Relaxed structures from a DFT study of Mg in place of Al paired with a vacancy of N at the 180° domain wall on (10-10) in wurtzite AlN

They can include metastable forms and reference structures, such as a clean host or a free molecule. Learned potentials proposed many of the starting structures, and made any amorphous part.

The defect with the wall at one place (Al107MgN107, charge +2), relaxed in r2SCAN+rVV10:
215
Lattice="9.9454 0 0 0 9.3111 0 -0.0006 1.5534 24.2525" pbc="T T T"
N 2.732 2.241 0.94
Al 4.651 2.241 0.93
N 7.706 2.242 0.939
Al 9.624 2.24 0.927
N 2.732 5.346 0.941
Al 4.651 5.346 0.931
N 7.706 5.345 0.94
Al 9.624 5.347 0.927
N 2.732 8.449 0.941
Al 4.65 8.449 0.932
N 7.705 8.449 0.94
Al 9.623 8.449 0.928
N 0.26 0.689 1.809
Al 2.147 0.689 1.782
N 5.232 0.69 1.812
Al 7.118 0.691 1.779
N 0.262 3.793 1.803
Al 2.148 3.793 1.78
N 5.233 3.793 1.809
Al 7.118 3.793 1.779
N 0.26 6.898 1.81
Al 2.147 6.898 1.782
N 5.232 6.897 1.812
Al 7.118 6.896 1.78
N 2.73 0.689 3.601
Al 4.623 0.691 3.582
N 7.704 0.691 3.6
Al 9.596 0.688 3.576
N 2.733 3.794 3.599
Al 4.625 3.794 3.578
N 7.707 3.794 3.6
Al 9.598 3.793 3.566
N 2.73 6.898 3.602
Al 4.623 6.897 3.582
N 7.704 6.896 3.6
Al 9.596 6.9 3.576
N 0.246 2.243 4.479
Al 2.145 2.242 4.466
N 5.213 2.244 4.491
Al 7.108 2.244 4.464
N 0.246 5.344 4.479
Al 2.145 5.345 4.466
N 5.213 5.343 4.491
Al 7.108 5.344 4.464
N 0.239 8.449 4.496
Al 2.138 8.449 4.468
N 5.21 8.449 4.492
Al 7.105 8.449 4.455
Al 9.59 2.269 6.224
Al 9.59 5.319 6.224
Al 9.572 8.449 6.249
N 2.71 2.241 6.287
N 7.7 2.242 6.29
Al 4.607 2.256 6.254
N 2.71 5.347 6.287
Al 4.607 5.332 6.254
N 7.7 5.346 6.29
N 2.707 8.449 6.291
Al 4.603 8.449 6.255
N 7.687 8.449 6.277
Al 7.072 0.686 7.12
Al 7.072 6.901 7.12
N 0.229 0.685 7.176
Al 2.14 0.689 7.168
N 5.198 0.696 7.158
N 0.225 3.794 7.189
Al 2.134 3.794 7.172
N 5.198 3.794 7.186
Al 7.095 3.794 7.17
N 0.229 6.903 7.176
Al 2.14 6.899 7.168
N 5.198 6.892 7.158
Al 9.434 1.001 8.792
Al 9.434 6.587 8.792
Al 4.649 0.772 8.925
Al 4.649 6.816 8.925
N 2.727 0.71 8.963
N 7.645 0.678 8.97
N 2.699 3.794 8.976
Al 4.599 3.794 8.971
N 7.705 3.794 8.974
Al 9.599 3.794 8.981
N 2.727 6.878 8.963
N 7.645 6.91 8.97
N 0.23 2.235 9.88
Al 2.14 2.243 9.89
N 5.205 2.258 9.877
Al 7.076 2.273 9.906
Al 2.14 5.345 9.89
N 5.205 5.33 9.877
Al 7.076 5.315 9.906
N 0.231 5.353 9.88
Al 2.828 8.45 9.893
N 5.033 8.45 9.859
Al 7.012 8.45 9.882
N 7.536 8.45 11.633
N 7.697 2.246 11.659
N 2.74 2.251 11.652
Al 4.612 2.258 11.704
Al 9.582 2.251 11.726
N 2.74 5.337 11.652
Al 4.612 5.33 11.704
N 7.697 5.342 11.659
Al 9.582 5.337 11.725
N 2.754 8.45 11.706
Al 4.668 8.45 11.803
Mg 9.478 8.45 12.02
N 0.23 3.794 12.536
N 5.215 3.794 12.549
Al 2.146 3.794 12.55
Al 7.128 3.794 12.563
N 0.291 6.783 12.593
Al 2.16 6.873 12.568
N 5.186 6.867 12.57
Al 7.088 6.875 12.554
Al 2.16 10.027 12.568
N 5.186 10.032 12.57
Al 7.088 10.024 12.554
N 0.292 10.116 12.593
Al 0.343 3.794 14.441
N 2.264 3.794 14.41
Al 5.323 3.794 14.449
N 7.243 3.794 14.416
N 2.296 6.898 14.432
N 7.238 6.897 14.409
N 2.296 10.002 14.432
N 7.238 10.003 14.409
Al 0.378 6.871 14.466
Al 5.315 6.888 14.468
Al 0.378 10.029 14.466
Al 5.315 10.012 14.468
Al 2.853 2.25 15.303
Al 7.825 2.242 15.298
N 4.739 2.252 15.305
N 9.709 2.252 15.31
Al 2.853 5.339 15.303
N 4.739 5.337 15.305
Al 7.825 5.347 15.298
N 9.709 5.336 15.311
Al 2.86 8.45 15.306
N 4.746 8.45 15.3
Al 7.824 8.45 15.29
N 9.716 8.45 15.273
Al 0.362 2.248 17.109
N 2.256 2.246 17.085
Al 5.335 2.246 17.108
N 7.229 2.243 17.081
Al 0.362 5.341 17.109
N 2.256 5.343 17.085
Al 5.336 5.343 17.108
N 7.229 5.346 17.081
Al 0.361 8.45 17.093
N 2.255 8.45 17.084
Al 5.34 8.45 17.105
N 7.234 8.45 17.076
Al 2.844 3.795 17.987
N 4.741 3.795 17.984
Al 7.816 3.795 17.983
N 9.712 3.795 17.987
Al 2.843 6.898 17.982
N 4.742 6.898 17.977
Al 7.818 6.898 17.979
N 9.715 6.899 17.974
Al 2.843 10.003 17.982
N 4.742 10.002 17.977
Al 7.818 10.002 17.979
N 9.715 10.001 17.973
Al 0.355 3.795 19.779
N 2.253 3.795 19.772
Al 5.328 3.795 19.778
N 7.225 3.795 19.769
Al 0.356 6.899 19.772
N 2.253 6.898 19.768
Al 5.328 6.898 19.774
N 7.226 6.899 19.765
Al 0.356 10.001 19.771
N 2.253 10.002 19.768
Al 5.328 10.002 19.774
N 7.226 10.002 19.765
Al 2.845 2.242 20.656
N 4.739 2.242 20.663
Al 7.818 2.242 20.654
N 9.712 2.241 20.661
Al 2.845 5.347 20.656
N 4.739 5.348 20.663
Al 7.818 5.347 20.654
N 9.712 5.348 20.661
Al 2.845 8.45 20.654
N 4.739 8.45 20.661
Al 7.818 8.45 20.653
N 9.712 8.45 20.659
N 7.218 2.243 22.449
N 7.218 5.347 22.448
N 2.245 8.451 22.449
N 7.218 8.45 22.448
Al 0.359 2.242 22.453
N 2.245 2.242 22.45
Al 5.332 2.242 22.454
Al 0.359 5.348 22.453
N 2.245 5.347 22.451
Al 5.332 5.347 22.454
Al 0.359 8.451 22.451
Al 5.332 8.45 22.453
Al 2.83 3.795 23.305
N 4.75 3.795 23.319
Al 7.802 3.795 23.303
N 9.722 3.794 23.317
Al 2.83 6.899 23.305
N 4.75 6.899 23.32
Al 7.803 6.899 23.303
N 9.722 6.899 23.317
Al 2.83 10.002 23.305
N 4.75 10.002 23.32
Al 7.802 10.002 23.304
N 9.722 10.002 23.318

The defect with the wall at one place (Al107MgN107, charge +2), relaxed in r2SCAN+rVV10:
215
Lattice="9.9454 0 0 0 9.3111 0 -0.0006 1.5534 24.2525" pbc="T T T"
N 2.733 2.241 0.94
Al 4.652 2.241 0.93
N 7.707 2.242 0.94
Al 9.625 2.24 0.927
N 2.733 5.346 0.94
Al 4.652 5.346 0.93
N 7.707 5.345 0.94
Al 9.625 5.347 0.928
N 2.733 8.449 0.941
Al 4.651 8.449 0.931
N 7.706 8.449 0.941
Al 9.624 8.449 0.929
N 0.261 0.689 1.81
Al 2.148 0.689 1.782
N 5.233 0.69 1.811
Al 7.118 0.691 1.78
N 0.263 3.793 1.804
Al 2.149 3.793 1.78
N 5.234 3.793 1.809
Al 7.119 3.793 1.779
N 0.261 6.898 1.81
Al 2.148 6.897 1.782
N 5.233 6.897 1.812
Al 7.118 6.896 1.78
N 2.731 0.689 3.602
Al 4.624 0.691 3.582
N 7.705 0.692 3.6
Al 9.597 0.688 3.576
N 2.734 3.794 3.599
Al 4.626 3.793 3.578
N 7.707 3.794 3.601
Al 9.599 3.793 3.566
N 2.731 6.898 3.602
Al 4.624 6.896 3.582
N 7.705 6.896 3.6
Al 9.597 6.9 3.576
N 0.247 2.243 4.479
Al 2.146 2.242 4.467
N 5.214 2.244 4.491
Al 7.109 2.244 4.465
N 0.247 5.344 4.479
Al 2.146 5.345 4.467
N 5.214 5.343 4.491
Al 7.109 5.343 4.465
N 0.239 8.449 4.496
Al 2.139 8.449 4.468
N 5.211 8.449 4.492
Al 7.106 8.449 4.455
Al 9.591 2.269 6.223
Al 9.591 5.318 6.223
Al 9.573 8.449 6.249
N 2.711 2.241 6.288
N 7.701 2.242 6.291
Al 4.608 2.256 6.254
N 2.711 5.346 6.288
Al 4.608 5.332 6.254
N 7.701 5.345 6.291
N 2.708 8.449 6.292
Al 4.603 8.449 6.255
N 7.688 8.449 6.278
Al 7.072 0.686 7.122
Al 7.072 6.901 7.121
N 0.23 0.686 7.175
Al 2.141 0.689 7.168
N 5.198 0.696 7.159
N 0.226 3.794 7.191
Al 2.135 3.794 7.174
N 5.199 3.794 7.187
Al 7.096 3.794 7.174
N 0.23 6.902 7.175
Al 2.141 6.898 7.168
N 5.198 6.892 7.159
Al 9.432 1.005 8.787
Al 9.432 6.583 8.787
Al 4.647 0.771 8.924
Al 4.647 6.817 8.924
N 2.727 0.71 8.963
N 7.646 0.679 8.971
N 2.7 3.794 8.978
Al 4.599 3.794 8.972
N 7.706 3.794 8.977
Al 9.598 3.794 8.983
N 2.727 6.877 8.963
N 7.646 6.909 8.971
N 0.231 2.234 9.883
Al 2.144 2.243 9.897
N 5.205 2.257 9.877
Al 7.079 2.272 9.915
Al 2.144 5.345 9.897
N 5.205 5.33 9.877
Al 7.079 5.316 9.915
N 0.232 5.354 9.883
Al 2.819 8.45 9.897
N 5.033 8.45 9.857
Al 7.013 8.45 9.885
N 7.531 8.45 11.634
N 2.732 2.249 11.66
N 7.692 2.247 11.667
Al 4.616 2.255 11.699
Al 9.588 2.25 11.723
N 2.732 5.339 11.66
Al 4.616 5.333 11.699
N 7.692 5.342 11.667
Al 9.587 5.338 11.723
N 2.742 8.45 11.708
Al 4.682 8.45 11.79
Mg 9.51 8.45 11.923
N 0.24 3.794 12.563
Al 2.132 3.794 12.582
N 5.218 3.794 12.571
Al 7.107 3.794 12.593
N 0.289 6.79 12.622
Al 2.14 6.872 12.597
N 5.202 6.869 12.591
Al 7.087 6.88 12.587
Al 2.14 10.027 12.597
N 5.202 10.03 12.591
Al 7.087 10.02 12.587
N 0.289 10.11 12.622
N 7.724 6.897 14.348
N 7.724 10.002 14.348
N 2.743 3.794 14.355
Al 4.63 3.794 14.393
N 7.722 3.794 14.357
Al 9.61 3.794 14.394
N 2.75 6.894 14.371
Al 4.627 6.889 14.414
Al 9.617 6.873 14.408
N 2.75 10.005 14.371
Al 4.627 10.011 14.414
Al 9.617 10.027 14.408
N 5.224 2.249 15.239
Al 7.142 2.243 15.244
N 5.224 5.34 15.239
Al 7.142 5.345 15.244
N 0.242 8.45 15.229
Al 2.163 8.45 15.243
N 5.227 8.45 15.229
Al 7.147 8.45 15.237
Al 2.161 2.246 15.25
N 0.244 2.257 15.259
N 0.244 5.332 15.259
Al 2.161 5.342 15.25
Al 0.35 2.247 17.14
N 2.27 2.244 17.113
Al 5.323 2.245 17.128
N 7.242 2.243 17.107
Al 0.35 5.342 17.14
N 2.27 5.345 17.114
Al 5.323 5.344 17.128
N 7.242 5.346 17.107
Al 0.345 8.45 17.123
N 2.264 8.45 17.106
Al 5.325 8.45 17.122
N 7.245 8.45 17.102
Al 2.852 3.795 17.981
N 4.738 3.794 17.983
Al 7.823 3.795 17.978
N 9.707 3.794 17.993
Al 2.85 6.899 17.975
N 4.737 6.899 17.977
Al 7.823 6.898 17.975
N 9.709 6.899 17.981
Al 2.85 10.001 17.975
N 4.737 10.001 17.976
Al 7.823 10.002 17.975
N 9.709 10.001 17.981
Al 0.36 3.795 19.786
N 2.255 3.795 19.772
Al 5.333 3.795 19.78
N 7.227 3.795 19.769
Al 0.36 6.899 19.779
N 2.255 6.899 19.768
Al 5.332 6.899 19.776
N 7.227 6.899 19.766
Al 0.36 10.001 19.779
N 2.255 10.002 19.767
Al 5.332 10.002 19.776
N 7.227 10.002 19.766
Al 2.846 2.242 20.654
N 4.741 2.242 20.661
Al 7.818 2.242 20.653
N 9.713 2.241 20.663
Al 2.846 5.347 20.654
N 4.741 5.348 20.661
Al 7.818 5.347 20.652
N 9.713 5.348 20.663
Al 2.846 8.45 20.653
N 4.741 8.45 20.66
Al 7.818 8.45 20.652
N 9.713 8.45 20.662
N 2.247 2.242 22.45
N 7.219 2.243 22.449
N 7.219 5.347 22.449
N 2.247 8.451 22.449
N 7.219 8.45 22.448
Al 0.361 2.242 22.454
Al 5.333 2.242 22.454
Al 0.361 5.347 22.455
N 2.247 5.347 22.45
Al 5.333 5.347 22.454
Al 0.361 8.451 22.453
Al 5.333 8.45 22.453
Al 2.831 3.795 23.304
N 4.751 3.795 23.318
Al 7.803 3.795 23.303
N 9.723 3.794 23.317
Al 2.831 6.899 23.305
N 4.751 6.899 23.319
Al 7.803 6.899 23.303
N 9.723 6.899 23.318
Al 2.831 10.002 23.305
N 4.751 10.002 23.32
Al 7.803 10.002 23.304
N 9.723 10.002 23.319
